Relaxed structures: Sc5Fe2Cu

One point defect at a time was put into Sc5Fe2Cu: Sc vacancy (5-fold site); Fe vacancy; Sc-on-Cu antisite. The perfect cell has 32 atoms. Its lattice was held, and the atoms relaxed.

A neutral Sc vacancy (5-fold site) in Sc5Fe2Cu (Fmmm), 32-atom cell, spin-polarized, relaxed in r2SCAN:
31
Lattice="-3.3567 -3.3567 -6.6272 -3.3567 -3.3567 6.6272 -6.7135 6.7135 0" pbc="T T T"
Sc -8.94 1.13 -4.858
Sc -4.169 -0.812 -4.708
Cu -6.679 0.04 -3.412
Cu -10.03 3.392 -3.412
Sc -5.5 -2.144 -1.993
Sc -8.793 -1.035 -1.888
Sc -11.105 1.277 -1.888
Sc -7.981 2.089 -1.935
Sc -2.256 -1.291 -1.831
Sc -4.648 1.1 -1.831
Fe -6.109 -4.294 -0.336
Fe -7.651 -2.752 -0.336
Fe -10.754 -0.683 -0.088
Fe -2.215 1.142 -0.072
Fe -3.814 -0.458 0.021
Fe -9.121 0.949 0.147
Fe -6.165 2.302 0.082
Fe -7.768 3.905 0.082
Sc -3.873 -3.075 0.584
Sc -6.432 -0.517 0.584
Sc -9.027 -1.199 1.898
Sc -2.033 -0.983 1.912
Sc -11.269 1.043 1.898
Sc -4.34 1.323 1.912
Sc -7.864 2.207 2.159
Cu -6.87 0.011 3.411
Cu -10.059 3.2 3.411
Sc -4.597 -1.24 4.183
Sc -9.112 0.958 4.81
Sc -6.774 0.008 6.445
Sc -10.062 3.296 6.445

A neutral Sc vacancy (5-fold site) in Sc5Fe2Cu (Fmmm), 32-atom cell, spin-polarized, relaxed in PBEsol:
31
Lattice="-3.339 -3.339 -6.4768 -3.339 -3.339 6.4768 -6.6767 6.6767 0" pbc="T T T"
Sc -8.88 1.135 -4.807
Sc -4.137 -0.799 -4.708
Cu -3.307 -3.304 -3.366
Cu -6.642 0.032 -3.366
Sc -5.489 -2.15 -1.981
Sc -8.765 -1.063 -1.792
Sc -11.078 1.25 -1.792
Sc -7.95 2.065 -1.817
Sc -2.236 -1.301 -1.709
Sc -4.639 1.102 -1.709
Fe -6.03 -4.24 -0.44
Fe -7.578 -2.692 -0.44
Fe -10.66 -0.645 0.008
Fe -3.821 -0.482 -0.002
Fe -2.259 1.079 0.007
Fe -6.171 2.307 0.087
Fe -7.708 3.844 0.087
Fe -9.061 0.954 0.191
Sc -3.822 -3.104 0.437
Sc -6.442 -0.484 0.437
Sc -8.944 -1.149 1.829
Sc -2.055 -1.069 1.808
Sc -11.165 1.071 1.829
Sc -4.408 1.284 1.808
Sc -7.853 2.162 2.059
Cu -6.837 0.007 3.357
Cu -10.008 3.178 3.357
Sc -4.604 -1.266 4.201
Sc -9.001 1.014 4.836
Sc -3.33 -3.28 6.364
Sc -6.618 0.008 6.364

A neutral Fe vacancy in Sc5Fe2Cu (Fmmm), 32-atom cell, relaxed in r2SCAN:
{"group": "Cmmm", "cell": {"a": 9.494, "b": 13.254, "c": 9.494}, "sites": [["Cu", "8m", 0.25, 0.25, 0.2545], ["Fe", "2d", 0, 0, 0.5], ["Fe", "4g", 0.112, 0.5, 0], ["Fe", "4k", 0, 0, 0.1124], ["Fe", "4l", 0, 0.5, 0.3911], ["Sc", "8n", 0, 0.1412, 0.3275], ["Sc", "8n", 0, 0.3605, 0.179], ["Sc", "8o", 0.2445, 0, 0.2522], ["Sc", "8p", 0.1771, 0.1397, 0], ["Sc", "8q", 0.1755, 0.3581, 0.5]]}

A neutral Fe vacancy in Sc5Fe2Cu (Fmmm), 32-atom cell, relaxed in PBEsol:
{"group": "Cmmm", "cell": {"a": 9.444, "b": 12.954, "c": 9.442}, "sites": [["Cu", "8m", 0.25, 0.25, 0.2547], ["Fe", "2d", 0, 0, 0.5], ["Fe", "4g", 0.1146, 0.5, 0], ["Fe", "4k", 0, 0, 0.1149], ["Fe", "4l", 0, 0.5, 0.3884], ["Sc", "8n", 0, 0.1398, 0.3284], ["Sc", "8n", 0, 0.3598, 0.1785], ["Sc", "8o", 0.2462, 0, 0.2494], ["Sc", "8p", 0.176, 0.1398, 0], ["Sc", "8q", 0.1768, 0.3593, 0.5]]}

A neutral Sc-on-Cu antisite in Sc5Fe2Cu (Fmmm), 32-atom cell, spin-polarized, relaxed in r2SCAN:
{"group": "C222", "cell": {"a": 9.494, "b": 13.254, "c": 9.494}, "sites": [["Cu", "2b", 0, 0.5, 0], ["Cu", "2c", 0, 0.5, 0.5], ["Cu", "2d", 0, 0, 0.5], ["Fe", "4k", 0.25, 0.25, 0.1298], ["Fe", "4k", 0.25, 0.25, 0.3692], ["Fe", "8l", 0.1303, 0.243, 0.7513], ["Sc", "2a", 0, 0, 0], ["Sc", "4g", 0, 0.2403, 0], ["Sc", "4h", 0, 0.2568, 0.5], ["Sc", "8l", 0.0773, 0.3945, 0.2489], ["Sc", "8l", 0.086, 0.105, 0.2683], ["Sc", "8l", 0.2304, 0.3941, 0.9169], ["Sc", "8l", 0.2499, 0.3952, 0.5785]]}

A neutral Sc-on-Cu antisite in Sc5Fe2Cu (Fmmm), 32-atom cell, spin-polarized, relaxed in PBEsol:
{"group": "C222", "cell": {"a": 9.444, "b": 12.954, "c": 9.442}, "sites": [["Cu", "2b", 0, 0.5, 0], ["Cu", "2c", 0, 0.5, 0.5], ["Cu", "2d", 0, 0, 0.5], ["Fe", "4k", 0.25, 0.25, 0.1345], ["Fe", "4k", 0.25, 0.25, 0.3664], ["Fe", "8l", 0.1336, 0.2554, 0.7488], ["Sc", "2a", 0, 0, 0], ["Sc", "4g", 0, 0.2488, 0], ["Sc", "4h", 0, 0.2574, 0.5], ["Sc", "8l", 0.0765, 0.1137, 0.2641], ["Sc", "8l", 0.0778, 0.3914, 0.2489], ["Sc", "8l", 0.2356, 0.387, 0.9206], ["Sc", "8l", 0.249, 0.1093, 0.5766]]}
